Relaxed crystal structures

Ba2Ti2Si3O12 (P213), relaxed in r2SCAN:
{"group": "P2_13", "cell": {"a": 9.991}, "sites": [["Ba", "4a", 0.0687, 0.0687, 0.0687], ["Ba", "4a", 0.2967, 0.2967, 0.2967], ["Ti", "4a", 0.5859, 0.5859, 0.5859], ["Ti", "4a", 0.8607, 0.8607, 0.8607], ["Si", "12b", 0.6294, 0.4528, 0.2787], ["O", "12b", 0.6511, 0.4952, 0.4325], ["O", "12b", 0.7716, 0.4808, 0.2067], ["O", "12b", 0.5735, 0.3001, 0.2696], ["O", "12b", 0.5249, 0.5476, 0.1953]]}

Li2MgTi3O8 (P4332), relaxed in PBEsol:
{"group": "P4_332", "cell": {"a": 8.365}, "sites": [["Li", "8c", -0.0001, -0.0001, -0.0001], ["Mg", "4b", 0.625, 0.625, 0.625], ["Ti", "12d", 0.125, 0.3739, 0.8761], ["O", "8c", 0.3862, 0.3862, 0.3862], ["O", "24e", 0.1039, 0.1232, 0.3911]]}

RaBaTi2Si3O12 (P213), relaxed in r2SCAN:
{"group": "P2_13", "cell": {"a": 10.023}, "sites": [["Ba", "4a", 0.0683, 0.0683, 0.0683], ["Ra", "4a", 0.2944, 0.2944, 0.2944], ["Ti", "4a", 0.5859, 0.5859, 0.5859], ["Ti", "4a", 0.861, 0.861, 0.861], ["Si", "12b", 0.6294, 0.4514, 0.2784], ["O", "12b", 0.6508, 0.4968, 0.4312], ["O", "12b", 0.7707, 0.4796, 0.2053], ["O", "12b", 0.5757, 0.2986, 0.27], ["O", "12b", 0.5229, 0.5433, 0.1953]]}

RbTi2(PO4)3 (P213), relaxed in r2SCAN:
{"group": "P2_13", "cell": {"a": 9.84}, "sites": [["Rb", "4a", 0.279, 0.279, 0.279], ["Ti", "4a", 0.5867, 0.5867, 0.5867], ["Ti", "4a", 0.8641, 0.8641, 0.8641], ["P", "12b", 0.6269, 0.4519, 0.273], ["O", "12b", 0.6443, 0.4991, 0.4202], ["O", "12b", 0.7595, 0.4748, 0.1955], ["O", "12b", 0.5804, 0.3035, 0.2677], ["O", "12b", 0.5188, 0.5412, 0.2034]]}

Li2ZnTi3O8 (P4332), relaxed in PBEsol:
{"group": "P4_332", "cell": {"a": 8.369}, "sites": [["Li", "8c", -0.0014, -0.0014, -0.0014], ["Zn", "4b", 0.625, 0.625, 0.625], ["Ti", "12d", 0.125, 0.3727, 0.8773], ["O", "8c", 0.3876, 0.3876, 0.3876], ["O", "24e", 0.1049, 0.1262, 0.3909]]}

Li2ZnTi3O8 (P213), relaxed in PBEsol:
{"group": "P2_13", "cell": {"a": 8.329}, "sites": [["Zn", "4a", 0.9972, 0.9972, 0.9972], ["Li", "4a", 0.253, 0.253, 0.253], ["Li", "4a", 0.6257, 0.6257, 0.6257], ["Ti", "12b", 0.1224, 0.3698, 0.8855], ["O", "4a", 0.3893, 0.3893, 0.3893], ["O", "4a", 0.8617, 0.8617, 0.8617], ["O", "12b", 0.1071, 0.1265, 0.3911], ["O", "12b", 0.1226, 0.1414, 0.8605]]}

Li2MgTi3O8 (P4332), relaxed in r2SCAN:
{"group": "P4_332", "cell": {"a": 8.379}, "sites": [["Li", "8c", -0.0004, -0.0004, -0.0004], ["Mg", "4b", 0.625, 0.625, 0.625], ["Ti", "12d", 0.125, 0.3731, 0.8769], ["O", "8c", 0.3867, 0.3867, 0.3867], ["O", "24e", 0.1044, 0.1224, 0.3909]]}

Ca3Al2Ti3O12 (Ia-3d), relaxed in PBEsol:
{"group": "Ia-3d", "cell": {"a": 12.287}, "sites": [["Ca", "24c", 0.125, 0, 0.25], ["Al", "16a", 0, 0, 0], ["Ti", "24d", 0.375, 0, 0.25], ["O", "96h", -0.0312, 0.0473, 0.1461]]}

Li2MgTi3O8 (P213), relaxed in r2SCAN:
{"group": "P2_13", "cell": {"a": 8.362}, "sites": [["Li", "4a", 0.124, 0.124, 0.124], ["Li", "4a", 0.4973, 0.4973, 0.4973], ["Mg", "4a", 0.7526, 0.7526, 0.7526], ["Ti", "12b", 0.1198, 0.3733, 0.3656], ["O", "4a", 0.3612, 0.3612, 0.3612], ["O", "4a", 0.8882, 0.8882, 0.8882], ["O", "12b", 0.1071, 0.8726, 0.1106], ["O", "12b", 0.1225, 0.856, 0.6414]]}

Li2MgTi3O8 (P63mc), relaxed in r2SCAN:
{"group": "P6_3mc", "cell": {"a": 5.887, "c": 9.617}, "sites": [["Li", "2a", 0, 0, 0.552], ["Li", "2b", "1/3", "2/3", 0.9413], ["Mg", "2b", "1/3", "2/3", 0.5468], ["Ti", "6c", 0.1686, 0.8314, 0.268], ["O", "2a", 0, 0, 0.3685], ["O", "2b", "1/3", "2/3", 0.1566], ["O", "6c", 0.4824, 0.5176, 0.3814], ["O", "6c", 0.1575, 0.8425, 0.6586]]}
